Relaxed structures: WTeSe on MoSe2

In the stack, the two sheets are strained by up to about 3% to share a cell.

The stack (Mo7Se21Te7W7), relaxed in r2SCAN+rVV10:
42
Lattice="8.9014 0 0 4.4507 7.7088 0 0 0 24.3195" pbc="T T F"
Se 3.815 0.734 7.019
Se 9.537 1.835 7.019
Se 6.358 2.937 7.019
Se 3.179 4.038 7.019
Se 8.901 5.139 7.019
Se 5.722 6.24 7.019
Se 11.445 7.342 7.019
Mo 0 0 8.66
Mo 5.722 1.101 8.658
Mo 2.544 2.203 8.659
Mo 8.266 3.303 8.658
Mo 5.087 4.405 8.659
Mo 10.809 5.507 8.659
Mo 7.629 6.608 8.659
Se 3.815 0.735 10.303
Se 9.541 1.835 10.299
Se 6.358 2.933 10.302
Se 3.181 4.041 10.299
Se 8.899 5.138 10.294
Se 5.722 6.239 10.303
Se 11.442 7.344 10.302
Se 5.398 0.905 13.823
Se 8.571 2.007 13.828
Se 2.852 3.102 13.828
Se 6.032 4.21 13.825
Se 9.214 5.311 13.833
Se 12.392 6.408 13.825
Se 6.669 7.513 13.824
W 0.31 0.17 15.46
W 3.489 1.27 15.461
W 6.667 2.374 15.461
W 9.847 3.473 15.462
W 4.125 4.575 15.46
W 7.303 5.677 15.461
W 10.484 6.778 15.461
Te 5.397 0.904 17.342
Te 8.576 2.005 17.342
Te 2.853 3.107 17.342
Te 6.032 4.208 17.342
Te 9.211 5.309 17.342
Te 12.391 6.41 17.342
Te 6.668 7.512 17.342
